Relaxed structures from a DFT study of these cases:
- a 2-atom Rh cluster on bare bixbyite In2O3(111)
- a single Rh adatom on bare bixbyite In2O3(111)
- a 3-atom Rh cluster on bare bixbyite In2O3(111)

They can include metastable forms and reference structures, such as a clean host or a free molecule. Learned potentials proposed many of the starting structures, and made any amorphous part.

A slab (In48O72Rh, net moment 1 μB), relaxed in r2SCAN+rVV10 with the first 40 atoms held:
121
Lattice="14.3236 0 0 -7.1618 12.4046 0 0 0 26.4" pbc="T T F"
O -0.072 6.263 2
O 1.769 9.211 2
O -1.705 9.331 2
O 3.417 6.01 2.369
O -3.668 6.436 2.369
O 0.243 12.359 2.369
O 10.505 0.03 2.508
O 8.788 2.981 2.468
O 1.933 3.287 2.508
O 5.347 3.3 2.468
O 7.343 6.12 2.468
O 9.04 9.083 2.508
In -0.002 8.268 2.784
In 6.966 1.944 2.857
In 9.152 5.06 2.857
In 5.36 5.396 2.857
In -1.804 5.543 2.966
In 3.259 8.071 2.966
In -1.462 11.191 2.966
In 10.611 2.016 3.105
In 3.6 2.203 3.105
In 1.517 5.307 3.093
In 7.267 8.181 3.105
In -3.327 8.433 3.093
In 1.802 11.065 3.093
In 0.326 2.225 3.333
In -5.4 11.005 3.333
In 5.067 11.574 3.333
O 1.904 0.682 3.372
O 12.776 1.308 3.372
O 6.798 10.41 3.372
O 5.116 0.781 3.595
O 11.084 4.04 3.595
O 5.277 7.579 3.595
O -0.347 4.232 3.854
O 3.665 9.989 3.854
O -3.326 10.585 3.854
O 1.596 7.308 4.069
O -1.633 7.364 4.069
O 0.03 10.133 4.069
O 7.229 2.2 4.956
O 5.451 5.063 4.967
O 8.801 5.155 4.96
O 10.534 1.817 5.234
O 3.49 2.369 5.224
O 7.463 8.184 5.24
O 1.921 4.867 5.334
O -3.926 8.301 5.359
O 1.984 11.65 5.351
O 0.324 1.988 5.468
O -5.594 11.132 5.465
O 5.295 11.672 5.465
In 2.057 0.815 5.823
In 5.366 1.287 5.763
In 12.596 1.36 5.82
In 10.541 3.988 5.755
In 5.552 7.112 5.81
In 6.855 10.201 5.826
In 0.016 4.13 5.978
In 7.169 4.129 5.988
In -3.579 10.338 5.976
In 3.587 10.344 5.967
In 3.798 4.265 6.135
In 1.695 6.941 6.087
In -2.066 7.452 6.109
In 0.322 10.457 6.122
In 8.731 1.145 6.193
In 8.957 6.977 6.18
O -0.333 6.275 6.465
O 1.902 9.014 6.511
O -1.558 9.532 6.482
O -1.915 3.406 6.589
O 5.175 9.023 6.608
O -3.24 12.375 6.58
O 6.846 0.062 6.716
O 10.847 5.886 6.701
O 3.697 6.426 6.745
O 5.553 3.109 7.013
O 8.886 3.219 6.99
O 7.078 6.056 7.014
O 1.643 0.871 7.876
O 12.75 0.965 7.866
O 7.161 10.519 7.879
O 0.389 4.083 8.116
O -3.827 10.086 8.095
O 3.533 10.713 8.073
O 3.249 4.009 8.205
O 9.077 0.688 8.332
O 9.193 7.49 8.332
In -0.414 6.053 8.596
O 1.377 7.106 8.555
O -1.954 7.591 8.564
In -1.748 9.669 8.613
O 0.383 10.279 8.579
In 2.152 9.164 8.661
In 7.087 0.068 8.847
In 3.133 5.983 8.82
In 10.72 6.064 8.83
In -1.51 2.963 8.851
In 5.404 9.665 8.868
In -3.81 12.23 8.867
In 11.087 0.216 8.981
In 1.806 2.663 8.997
In 8.651 9.483 9.017
In 8.978 2.865 9.095
In 5.21 3.171 9.137
In 7.431 6.311 9.094
In 0.022 0 9.166
O -1.861 11.579 9.445
O 7.02 2.1 9.492
O -1.954 4.966 9.451
O 9.039 4.956 9.473
O 3.686 1.805 9.631
O 10.923 2.259 9.583
O 6.953 8.324 9.674
O 3.857 8.52 9.757
O 0.066 2.005 9.947
O 5.867 5.081 9.879
O -5.438 11.353 9.961
O 5.422 11.509 9.957
Rh 4.878 6.836 10.227

A slab (In48O72Rh, net moment 1 μB), relaxed in r2SCAN+rVV10 with the first 40 atoms held:
121
Lattice="14.3236 0 0 -7.1618 12.4046 0 0 0 26.4" pbc="T T F"
O -0.072 6.263 2
O 1.769 9.211 2
O -1.705 9.331 2
O 3.417 6.01 2.369
O -3.668 6.436 2.369
O 0.243 12.359 2.369
O 10.505 0.03 2.508
O 8.788 2.981 2.468
O 1.933 3.287 2.508
O 5.347 3.3 2.468
O 7.343 6.12 2.468
O 9.04 9.083 2.508
In -0.002 8.268 2.784
In 6.966 1.944 2.857
In 9.152 5.06 2.857
In 5.36 5.396 2.857
In -1.804 5.543 2.966
In 3.259 8.071 2.966
In -1.462 11.191 2.966
In 10.611 2.016 3.105
In 3.6 2.203 3.105
In 1.517 5.307 3.093
In 7.267 8.181 3.105
In -3.327 8.433 3.093
In 1.802 11.065 3.093
In 0.326 2.225 3.333
In -5.4 11.005 3.333
In 5.067 11.574 3.333
O 1.904 0.682 3.372
O 12.776 1.308 3.372
O 6.798 10.41 3.372
O 5.116 0.781 3.595
O 11.084 4.04 3.595
O 5.277 7.579 3.595
O -0.347 4.232 3.854
O 3.665 9.989 3.854
O -3.326 10.585 3.854
O 1.596 7.308 4.069
O -1.633 7.364 4.069
O 0.03 10.133 4.069
O 7.203 2.184 4.956
O 5.462 5.063 4.958
O 8.813 5.141 4.971
O 10.507 1.828 5.248
O 3.463 2.384 5.231
O 7.483 8.195 5.235
O -3.909 8.284 5.342
O 1.937 4.872 5.36
O 1.981 11.638 5.369
O 0.301 1.987 5.466
O -5.598 11.132 5.462
O 5.281 11.688 5.468
In 2.043 0.819 5.821
In 5.345 1.284 5.758
In 12.576 1.366 5.844
In 10.516 3.986 5.794
In 5.621 7.125 5.772
In 6.848 10.22 5.827
In -0.001 4.139 5.963
In 7.142 4.138 5.969
In -3.587 10.326 5.963
In 3.588 10.349 5.982
In 1.752 6.91 6.12
In -2.047 7.426 6.108
In 0.308 10.425 6.108
In 8.704 1.127 6.174
In 3.79 4.284 6.18
In 8.971 6.978 6.187
O -0.299 6.282 6.493
O 1.894 8.999 6.479
O -1.574 9.517 6.479
O -1.932 3.411 6.59
O 5.179 9.034 6.583
O -3.245 12.371 6.58
O 6.839 0.033 6.705
O 10.853 5.882 6.748
O 3.819 6.453 6.71
O 5.493 3.118 6.976
O 8.784 3.18 6.999
O 7.121 6.045 7.047
O 1.611 0.888 7.859
O 12.677 0.987 7.903
O 7.108 10.574 7.871
O 0.386 4.027 8.065
O -3.864 10.087 8.066
O 3.488 10.712 8.113
O 9.184 7.55 8.252
O 9.04 0.672 8.419
O 3.235 4.246 8.356
In -0.259 6.042 8.633
O 1.596 6.964 8.55
O -1.881 7.583 8.574
In 2.116 9.099 8.612
In -1.814 9.636 8.61
O 0.346 10.213 8.574
In 3.77 6.264 8.839
In -0.159 12.333 8.828
In -1.433 2.986 8.862
In -3.532 6.208 8.878
In 5.356 9.635 8.861
In -3.857 12.226 8.856
In 1.807 2.709 8.97
In 8.602 9.497 8.963
In 11.069 0.225 9.068
In 8.56 2.675 9.07
In 5.074 3.21 9.072
In -0.003 0.007 9.181
In 7.408 6.388 9.178
O 6.68 1.916 9.423
O 3.836 8.245 9.444
O -1.831 5.016 9.501
O 5.579 5.271 9.493
O -1.938 11.503 9.483
O 3.614 1.811 9.589
O 6.905 8.361 9.603
O 11.196 2.24 9.924
O -5.469 11.337 9.945
O 0.114 1.998 9.955
O 5.397 11.469 9.975
O 9.175 5.646 10.167
Rh 10.197 3.913 10.313

A slab (In48O72Rh, net moment 1.5 μB), relaxed in r2SCAN+rVV10 with the first 40 atoms held:
121
Lattice="14.3236 0 0 -7.1618 12.4046 0 0 0 26.4" pbc="T T F"
O -0.072 6.263 2
O 1.769 9.211 2
O -1.705 9.331 2
O 3.417 6.01 2.369
O -3.668 6.436 2.369
O 0.243 12.359 2.369
O 10.505 0.03 2.508
O 8.788 2.981 2.468
O 1.933 3.287 2.508
O 5.347 3.3 2.468
O 7.343 6.12 2.468
O 9.04 9.083 2.508
In -0.002 8.268 2.784
In 6.966 1.944 2.857
In 9.152 5.06 2.857
In 5.36 5.396 2.857
In -1.804 5.543 2.966
In 3.259 8.071 2.966
In -1.462 11.191 2.966
In 10.611 2.016 3.105
In 3.6 2.203 3.105
In 1.517 5.307 3.093
In 7.267 8.181 3.105
In -3.327 8.433 3.093
In 1.802 11.065 3.093
In 0.326 2.225 3.333
In -5.4 11.005 3.333
In 5.067 11.574 3.333
O 1.904 0.682 3.372
O 12.776 1.308 3.372
O 6.798 10.41 3.372
O 5.116 0.781 3.595
O 11.084 4.04 3.595
O 5.277 7.579 3.595
O -0.347 4.232 3.854
O 3.665 9.989 3.854
O -3.326 10.585 3.854
O 1.596 7.308 4.069
O -1.633 7.364 4.069
O 0.03 10.133 4.069
O 7.225 2.195 4.962
O 5.447 5.067 4.976
O 8.805 5.152 4.966
O 10.534 1.817 5.242
O 3.485 2.372 5.235
O 7.466 8.185 5.247
O 1.925 4.872 5.359
O -3.924 8.301 5.372
O 1.98 11.646 5.365
O 0.322 1.99 5.477
O -5.596 11.133 5.473
O 5.29 11.671 5.475
In 2.053 0.817 5.835
In 5.362 1.283 5.765
In 12.593 1.359 5.832
In 10.541 3.988 5.76
In 5.564 7.116 5.799
In 6.855 10.205 5.826
In 0.014 4.132 5.983
In 7.168 4.123 5.984
In -3.58 10.338 5.981
In 3.577 10.342 5.968
In 1.696 6.945 6.082
In -2.06 7.449 6.108
In 0.309 10.46 6.117
In 8.729 1.144 6.199
In 3.801 4.262 6.152
In 8.962 6.976 6.182
O -0.322 6.285 6.489
O 1.884 9.012 6.526
O -1.56 9.526 6.499
O -1.914 3.411 6.601
O 5.167 9.025 6.603
O -3.244 12.372 6.587
O 6.843 0.06 6.726
O 10.847 5.891 6.716
O 3.709 6.443 6.75
O 5.547 3.112 7.021
O 8.881 3.217 6.998
O 7.084 6.05 7.015
O 1.639 0.87 7.892
O 12.748 0.962 7.877
O 7.153 10.509 7.886
O 0.403 4.084 8.125
O -3.837 10.078 8.106
O 3.515 10.705 8.088
O 9.072 0.683 8.347
O 3.275 4.054 8.264
O 9.189 7.489 8.362
In -0.394 6.052 8.621
O 1.402 7.106 8.622
O -1.944 7.586 8.603
In -1.758 9.666 8.634
O 0.366 10.283 8.621
In 2.126 9.174 8.678
In 3.198 6.049 8.803
In 10.743 6.067 8.847
In 5.379 9.678 8.839
In 7.077 0.066 8.86
In -1.507 2.961 8.864
In -3.825 12.219 8.878
In 11.08 0.218 8.995
In 1.809 2.673 9.007
In 8.63 9.467 9.017
In 8.984 2.854 9.102
In 5.207 3.156 9.145
In 7.466 6.271 9.081
In 0.016 0 9.175
O 7.016 2.105 9.506
O 9.067 4.941 9.487
O -1.938 4.96 9.466
O -1.877 11.584 9.455
O 3.676 1.8 9.636
O 10.926 2.256 9.6
O 6.866 8.263 9.641
O 3.862 8.488 9.741
O 5.874 5.091 9.892
O 0.07 2.004 9.956
O -5.46 11.325 9.971
O 5.414 11.5 9.958
Rh 4.942 6.857 10.293

A slab (In48O72Rh, net moment 1.5 μB), relaxed in r2SCAN+rVV10 with the first 40 atoms held:
121
Lattice="14.3236 0 0 -7.1618 12.4046 0 0 0 26.4" pbc="T T F"
O -0.072 6.263 2
O 1.769 9.211 2
O -1.705 9.331 2
O 3.417 6.01 2.369
O -3.668 6.436 2.369
O 0.243 12.359 2.369
O 10.505 0.03 2.508
O 8.788 2.981 2.468
O 1.933 3.287 2.508
O 5.347 3.3 2.468
O 7.343 6.12 2.468
O 9.04 9.083 2.508
In -0.002 8.268 2.784
In 6.966 1.944 2.857
In 9.152 5.06 2.857
In 5.36 5.396 2.857
In -1.804 5.543 2.966
In 3.259 8.071 2.966
In -1.462 11.191 2.966
In 10.611 2.016 3.105
In 3.6 2.203 3.105
In 1.517 5.307 3.093
In 7.267 8.181 3.105
In -3.327 8.433 3.093
In 1.802 11.065 3.093
In 0.326 2.225 3.333
In -5.4 11.005 3.333
In 5.067 11.574 3.333
O 1.904 0.682 3.372
O 12.776 1.308 3.372
O 6.798 10.41 3.372
O 5.116 0.781 3.595
O 11.084 4.04 3.595
O 5.277 7.579 3.595
O -0.347 4.232 3.854
O 3.665 9.989 3.854
O -3.326 10.585 3.854
O 1.596 7.308 4.069
O -1.633 7.364 4.069
O 0.03 10.133 4.069
O 7.207 2.186 4.96
O 5.46 5.062 4.963
O 8.814 5.14 4.976
O 3.466 2.382 5.238
O 7.482 8.194 5.241
O 10.508 1.833 5.253
O 1.936 4.873 5.369
O -3.908 8.284 5.357
O 1.983 11.635 5.377
O 0.3 1.989 5.474
O -5.596 11.133 5.469
O 5.279 11.687 5.475
In 2.043 0.82 5.825
In 5.346 1.281 5.759
In 12.576 1.364 5.84
In 10.523 3.992 5.784
In 5.614 7.126 5.768
In 6.85 10.221 5.83
In 0.001 4.142 5.962
In 7.14 4.139 5.966
In -3.585 10.328 5.966
In 3.588 10.34 5.982
In 1.753 6.912 6.118
In -2.042 7.429 6.103
In 0.307 10.426 6.108
In 8.706 1.126 6.167
In 3.791 4.282 6.184
In 8.968 6.978 6.189
O -0.301 6.286 6.503
O 1.889 8.996 6.492
O -1.571 9.516 6.493
O -1.93 3.412 6.595
O 5.182 9.033 6.592
O -3.245 12.37 6.59
O 6.846 0.039 6.721
O 3.816 6.451 6.72
O 10.853 5.886 6.753
O 5.499 3.115 6.986
O 8.791 3.187 7.007
O 7.12 6.047 7.051
O 1.611 0.891 7.867
O 12.662 0.994 7.91
O 7.107 10.572 7.881
O 0.384 4.034 8.074
O -3.862 10.079 8.076
O 3.489 10.703 8.116
O 9.175 7.529 8.283
O 9.053 0.675 8.433
O 3.24 4.242 8.367
In -0.265 6.043 8.641
O 1.59 6.964 8.578
O -1.872 7.584 8.612
In 2.112 9.096 8.627
In -1.807 9.64 8.624
O 0.347 10.218 8.597
In -1.427 2.983 8.841
In 3.757 6.262 8.849
In -0.156 12.336 8.843
In -3.529 6.224 8.87
In 5.355 9.631 8.866
In -3.855 12.228 8.861
In 1.808 2.712 8.979
In 8.577 2.671 9.05
In 8.606 9.503 8.975
In 11.067 0.205 9.064
In 5.078 3.206 9.079
In -0.001 0.006 9.183
In 7.386 6.398 9.171
O 6.705 1.931 9.45
O -1.858 5.001 9.494
O 5.584 5.271 9.487
O 3.841 8.243 9.454
O -1.939 11.513 9.492
O 3.615 1.812 9.601
O 6.913 8.368 9.619
O 11.169 2.265 9.937
O 0.102 2 9.957
O -5.468 11.344 9.956
O 5.397 11.472 9.983
O 9.159 5.584 10.172
Rh 10.21 3.924 10.328

A slab (In48O72Rh, net moment 1.5 μB), relaxed in PBEsol with the first 40 atoms held:
121
Lattice="14.3236 0 0 -7.1618 12.4046 0 0 0 26.4" pbc="T T F"
O -0.072 6.263 2
O 1.769 9.211 2
O -1.705 9.331 2
O 3.417 6.01 2.369
O -3.668 6.436 2.369
O 0.243 12.359 2.369
O 10.505 0.03 2.508
O 8.788 2.981 2.468
O 1.933 3.287 2.508
O 5.347 3.3 2.468
O 7.343 6.12 2.468
O 9.04 9.083 2.508
In -0.002 8.268 2.784
In 6.966 1.944 2.857
In 9.152 5.06 2.857
In 5.36 5.396 2.857
In -1.804 5.543 2.966
In 3.259 8.071 2.966
In -1.462 11.191 2.966
In 10.611 2.016 3.105
In 3.6 2.203 3.105
In 1.517 5.307 3.093
In 7.267 8.181 3.105
In -3.327 8.433 3.093
In 1.802 11.065 3.093
In 0.326 2.225 3.333
In -5.4 11.005 3.333
In 5.067 11.574 3.333
O 1.904 0.682 3.372
O 12.776 1.308 3.372
O 6.798 10.41 3.372
O 5.116 0.781 3.595
O 11.084 4.04 3.595
O 5.277 7.579 3.595
O -0.347 4.232 3.854
O 3.665 9.989 3.854
O -3.326 10.585 3.854
O 1.596 7.308 4.069
O -1.633 7.364 4.069
O 0.03 10.133 4.069
O 7.223 2.192 4.974
O 5.453 5.069 4.985
O 8.807 5.153 4.977
O 10.533 1.82 5.247
O 3.492 2.368 5.238
O 7.461 8.183 5.254
O 1.917 4.867 5.363
O -3.921 8.305 5.386
O 1.987 11.639 5.387
O 0.318 1.99 5.483
O -5.592 11.135 5.478
O 5.289 11.667 5.482
In 2.053 0.819 5.847
In 5.367 1.283 5.772
In 12.59 1.357 5.846
In 10.54 3.99 5.766
In 5.563 7.116 5.81
In 6.859 10.204 5.843
In 0.011 4.131 5.997
In 7.171 4.126 6.001
In -3.577 10.342 5.994
In 3.585 10.335 5.988
In 1.697 6.943 6.084
In -2.061 7.449 6.118
In 0.314 10.457 6.129
In 8.732 1.144 6.22
In 3.801 4.26 6.155
In 8.961 6.978 6.202
O -0.318 6.289 6.51
O -1.556 9.528 6.518
O -1.915 3.411 6.615
O 1.89 9.007 6.555
O 5.176 9.024 6.632
O -3.242 12.378 6.604
O 10.845 5.892 6.736
O 6.849 0.061 6.75
O 3.699 6.431 6.753
O 5.545 3.116 7.039
O 8.884 3.214 7.015
O 7.083 6.055 7.04
O 1.645 0.876 7.913
O 12.74 0.97 7.904
O 7.161 10.521 7.91
O -3.827 10.095 8.132
O 3.53 10.686 8.133
O 0.392 4.091 8.155
O 3.269 4.026 8.272
O 9.074 0.689 8.382
O 9.187 7.499 8.382
In -0.409 6.061 8.646
O -1.953 7.59 8.626
O 1.396 7.109 8.677
In 2.137 9.162 8.711
In -1.749 9.67 8.657
O 0.374 10.279 8.657
In 3.168 6.012 8.811
In 7.08 0.066 8.888
In -1.514 2.969 8.889
In 10.726 6.067 8.871
In 5.406 9.682 8.887
In -3.816 12.23 8.906
In 11.083 0.223 9.034
In 1.8 2.667 9.041
In 8.982 2.866 9.126
In 7.443 6.319 9.114
In 8.648 9.491 9.059
In 0.02 0.007 9.208
In 5.198 3.142 9.165
O 7.013 2.11 9.542
O -1.949 4.97 9.511
O 9.033 4.959 9.524
O -1.868 11.584 9.502
O 3.666 1.805 9.701
O 10.922 2.262 9.653
O 6.926 8.327 9.724
O 3.899 8.468 9.818
O 0.062 2.01 9.997
O 5.836 5.099 9.974
O -5.447 11.352 10.015
O 5.418 11.512 10.006
Rh 4.943 6.839 10.232

A slab (In48O72Rh, net moment 1.5 μB), relaxed in rev-vdW-DF2 with the first 40 atoms held:
121
Lattice="14.3236 0 0 -7.1618 12.4046 0 0 0 26.4" pbc="T T F"
O -0.072 6.263 2
O 1.769 9.211 2
O -1.705 9.331 2
O 3.417 6.01 2.369
O -3.668 6.436 2.369
O 0.243 12.359 2.369
O 10.505 0.03 2.508
O 8.788 2.981 2.468
O 1.933 3.287 2.508
O 5.347 3.3 2.468
O 7.343 6.12 2.468
O 9.04 9.083 2.508
In -0.002 8.268 2.784
In 6.966 1.944 2.857
In 9.152 5.06 2.857
In 5.36 5.396 2.857
In -1.804 5.543 2.966
In 3.259 8.071 2.966
In -1.462 11.191 2.966
In 10.611 2.016 3.105
In 3.6 2.203 3.105
In 1.517 5.307 3.093
In 7.267 8.181 3.105
In -3.327 8.433 3.093
In 1.802 11.065 3.093
In 0.326 2.225 3.333
In -5.4 11.005 3.333
In 5.067 11.574 3.333
O 1.904 0.682 3.372
O 12.776 1.308 3.372
O 6.798 10.41 3.372
O 5.116 0.781 3.595
O 11.084 4.04 3.595
O 5.277 7.579 3.595
O -0.347 4.232 3.854
O 3.665 9.989 3.854
O -3.326 10.585 3.854
O 1.596 7.308 4.069
O -1.633 7.364 4.069
O 0.03 10.133 4.069
O 7.229 2.189 4.995
O 5.447 5.062 5.006
O 8.807 5.158 4.998
O 10.533 1.821 5.268
O 3.49 2.369 5.261
O 7.464 8.182 5.274
O 1.922 4.869 5.393
O -3.923 8.302 5.409
O 1.983 11.643 5.403
O 0.312 1.986 5.509
O -5.594 11.142 5.504
O 5.294 11.664 5.508
In 5.37 1.279 5.803
In 10.542 3.996 5.796
In 5.561 7.113 5.832
In 2.047 0.828 5.912
In 12.586 1.347 5.909
In 6.868 10.204 5.902
In 0.008 4.131 6.028
In 7.171 4.121 6.041
In -3.579 10.342 6.026
In 3.581 10.333 6.013
In 1.703 6.952 6.104
In -2.055 7.439 6.132
In 0.299 10.458 6.144
In 3.799 4.254 6.215
In 8.739 1.144 6.267
In 8.957 6.982 6.25
O -0.314 6.293 6.565
O 1.875 9.012 6.608
O -1.557 9.517 6.576
O -1.92 3.411 6.666
O 5.17 9.017 6.672
O -3.239 12.378 6.652
O 6.847 0.055 6.811
O 10.849 5.895 6.8
O 3.705 6.442 6.815
O 5.55 3.107 7.107
O 8.89 3.223 7.081
O 7.072 6.049 7.099
O 1.639 0.882 7.993
O 12.74 0.958 7.98
O 7.163 10.509 7.987
O 0.391 4.076 8.201
O -3.842 10.097 8.182
O 3.532 10.692 8.169
O 3.279 4.049 8.35
O 9.081 0.689 8.434
O 9.178 7.495 8.446
In -0.391 6.057 8.726
O -1.948 7.585 8.726
In -1.762 9.662 8.742
O 1.403 7.115 8.758
In 2.124 9.179 8.794
O 0.363 10.286 8.752
In 3.205 6.051 8.894
In 7.082 0.061 8.971
In -1.514 2.963 8.978
In 10.741 6.077 8.957
In 5.388 9.672 8.953
In -3.822 12.229 8.994
In 11.073 0.208 9.129
In 1.804 2.687 9.138
In 8.99 2.862 9.212
In 7.445 6.277 9.187
In 8.644 9.469 9.153
In 0.017 0.003 9.312
In 5.207 3.152 9.26
O 7.021 2.105 9.645
O -1.934 4.963 9.606
O 9.057 4.953 9.622
O -1.88 11.583 9.597
O 3.666 1.809 9.806
O 10.927 2.249 9.765
O 6.867 8.269 9.802
O 3.871 8.499 9.917
O 0.065 2.014 10.111
O 5.859 5.1 10.068
O -5.451 11.332 10.127
O 5.412 11.492 10.111
Rh 4.92 6.851 10.435

A slab (In48O72Rh2, net moment 2 μB), relaxed in r2SCAN+rVV10 with the first 40 atoms held:
122
Lattice="14.3236 0 0 -7.1618 12.4046 0 0 0 26.4" pbc="T T F"
O -0.072 6.263 2
O 1.769 9.211 2
O -1.705 9.331 2
O 3.417 6.01 2.369
O -3.668 6.436 2.369
O 0.243 12.359 2.369
O 10.505 0.03 2.508
O 8.788 2.981 2.468
O 1.933 3.287 2.508
O 5.347 3.3 2.468
O 7.343 6.12 2.468
O 9.04 9.083 2.508
In -0.002 8.268 2.784
In 6.966 1.944 2.857
In 9.152 5.06 2.857
In 5.36 5.396 2.857
In -1.804 5.543 2.966
In 3.259 8.071 2.966
In -1.462 11.191 2.966
In 10.611 2.016 3.105
In 3.6 2.203 3.105
In 1.517 5.307 3.093
In 7.267 8.181 3.105
In -3.327 8.433 3.093
In 1.802 11.065 3.093
In 0.326 2.225 3.333
In -5.4 11.005 3.333
In 5.067 11.574 3.333
O 1.904 0.682 3.372
O 12.776 1.308 3.372
O 6.798 10.41 3.372
O 5.116 0.781 3.595
O 11.084 4.04 3.595
O 5.277 7.579 3.595
O -0.347 4.232 3.854
O 3.665 9.989 3.854
O -3.326 10.585 3.854
O 1.596 7.308 4.069
O -1.633 7.364 4.069
O 0.03 10.133 4.069
O 7.231 2.194 4.944
O 5.455 5.059 4.945
O 8.812 5.164 4.944
O 10.519 1.811 5.227
O 3.473 2.391 5.234
O 7.493 8.213 5.234
O 1.93 4.862 5.373
O -3.914 8.299 5.367
O 1.972 11.639 5.352
O 0.297 1.987 5.461
O -5.602 11.166 5.471
O 5.298 11.667 5.473
In 10.529 3.99 5.741
In 5.346 1.296 5.751
In 12.575 1.355 5.793
In 5.611 7.137 5.751
In 2.035 0.852 5.861
In 7.173 4.138 5.933
In 6.878 10.224 5.87
In 0.017 4.109 5.994
In -3.605 10.343 5.983
In 3.576 10.329 5.965
In 1.73 6.9 6.119
In -2.045 7.442 6.124
In 0.296 10.45 6.125
In 8.713 1.136 6.174
In 3.806 4.293 6.177
In 8.975 6.976 6.174
O -0.32 6.236 6.491
O 1.872 8.984 6.46
O -1.602 9.545 6.488
O -1.938 3.398 6.572
O 5.213 9.049 6.607
O -3.27 12.396 6.593
O 6.817 0.07 6.701
O 10.853 5.874 6.703
O 3.811 6.484 6.696
O 5.553 3.135 6.949
O 8.874 3.222 6.968
O 7.102 6.059 6.968
O 12.687 0.957 7.849
O 1.574 0.985 7.92
O 7.23 10.523 7.951
O -3.905 10.157 8.117
O 3.468 10.664 8.063
O 0.317 3.93 8.164
O 9.037 0.668 8.307
O 3.263 4.274 8.3
O 9.209 7.453 8.316
O 1.534 6.942 8.543
O -1.912 7.58 8.543
O 0.345 10.247 8.528
In -0.324 6.009 8.62
In 2.069 9.088 8.595
In -1.802 9.662 8.626
In 7.063 0.082 8.83
In -1.622 2.994 8.794
In 10.721 6.071 8.834
In 3.715 6.265 8.829
In 5.337 9.567 8.849
In -3.764 12.297 8.83
In 11.018 0.174 8.971
In 5.3 3.268 9.047
In 14.211 -0.001 9.075
In 1.95 2.779 9.08
In 8.961 2.881 9.068
In 7.361 6.291 9.067
In 8.646 9.354 9.072
O 3.891 1.854 9.398
O -1.84 11.57 9.448
O 7.039 2.143 9.491
O 10.863 2.244 9.548
O -1.95 4.993 9.452
O 8.981 4.968 9.471
O 5.541 5.307 9.488
O 3.774 8.232 9.456
O 6.859 8.247 9.518
O 5.318 11.407 9.909
O -0.573 1.852 10.264
O -5.057 10.154 10.879
Rh -5.41 11.982 10.912
Rh 1.012 1.772 11.286

A slab (In48O72Rh2, net moment 1.2 μB), relaxed in r2SCAN+rVV10 with the first 40 atoms held:
122
Lattice="14.3236 0 0 -7.1618 12.4046 0 0 0 26.4" pbc="T T F"
O -0.072 6.263 2
O 1.769 9.211 2
O -1.705 9.331 2
O 3.417 6.01 2.369
O -3.668 6.436 2.369
O 0.243 12.359 2.369
O 10.505 0.03 2.508
O 8.788 2.981 2.468
O 1.933 3.287 2.508
O 5.347 3.3 2.468
O 7.343 6.12 2.468
O 9.04 9.083 2.508
In -0.002 8.268 2.784
In 6.966 1.944 2.857
In 9.152 5.06 2.857
In 5.36 5.396 2.857
In -1.804 5.543 2.966
In 3.259 8.071 2.966
In -1.462 11.191 2.966
In 10.611 2.016 3.105
In 3.6 2.203 3.105
In 1.517 5.307 3.093
In 7.267 8.181 3.105
In -3.327 8.433 3.093
In 1.802 11.065 3.093
In 0.326 2.225 3.333
In -5.4 11.005 3.333
In 5.067 11.574 3.333
O 1.904 0.682 3.372
O 12.776 1.308 3.372
O 6.798 10.41 3.372
O 5.116 0.781 3.595
O 11.084 4.04 3.595
O 5.277 7.579 3.595
O -0.347 4.232 3.854
O 3.665 9.989 3.854
O -3.326 10.585 3.854
O 1.596 7.308 4.069
O -1.633 7.364 4.069
O 0.03 10.133 4.069
O 7.231 2.204 4.953
O 5.46 5.065 4.957
O 8.802 5.186 4.956
O 10.508 1.831 5.233
O 3.477 2.387 5.241
O 7.489 8.22 5.237
O 1.92 4.851 5.409
O -3.908 8.294 5.38
O 1.975 11.643 5.367
O 0.297 1.989 5.485
O -5.593 11.146 5.475
O 5.289 11.678 5.477
In 5.359 1.295 5.746
In 12.557 1.369 5.748
In 10.496 4.021 5.73
In 2.055 0.831 5.815
In 5.601 7.141 5.755
In 6.863 10.221 5.823
In 0.015 4.115 6.009
In 7.17 4.154 5.956
In -3.577 10.325 5.974
In 3.571 10.328 5.97
In 1.728 6.904 6.122
In -2.041 7.419 6.124
In 0.3 10.453 6.121
In 8.706 1.144 6.183
In 3.816 4.292 6.175
In 8.966 7.001 6.205
O -1.955 3.432 6.541
O -0.314 6.223 6.539
O 1.87 8.984 6.479
O -1.58 9.517 6.503
O 5.21 9.054 6.615
O -3.249 12.371 6.572
O 6.812 0.062 6.715
O 10.834 5.889 6.75
O 3.802 6.475 6.707
O 5.554 3.129 6.963
O 8.869 3.234 6.987
O 7.099 6.094 6.999
O 12.612 1.017 7.831
O 1.633 0.918 7.886
O 7.18 10.594 7.898
O -3.86 10.125 8.129
O 3.464 10.67 8.08
O 9.011 0.686 8.317
O 0.253 3.925 8.286
O 3.295 4.232 8.31
O 9.185 7.551 8.361
O 1.552 6.934 8.586
O -1.902 7.576 8.608
In 2.078 9.081 8.618
In -1.743 9.643 8.642
O 0.366 10.259 8.563
In 12.498 3.046 8.685
In -0.325 6.019 8.687
In 7.047 0.082 8.848
In 3.704 6.26 8.842
In -3.745 12.24 8.796
In 14.186 0.065 8.92
In 10.693 6.141 8.882
In 5.334 9.609 8.856
In 10.963 0.176 8.987
In 8.635 9.534 9.041
In 2.042 2.702 9.056
In 8.906 2.925 9.093
In 5.287 3.273 9.058
In 7.35 6.39 9.099
O 3.901 1.782 9.451
O 7.005 2.143 9.518
O -1.992 5.01 9.51
O 8.95 5.019 9.489
O 5.545 5.338 9.492
O 3.812 8.242 9.45
O -1.85 11.548 9.478
O 10.795 2.237 9.613
O 6.929 8.393 9.623
O 5.344 11.486 9.881
O -5.294 11.403 10.14
Rh 0.035 2.906 10.554
Rh 1.104 0.632 11.086
O 0.204 1.877 12.083
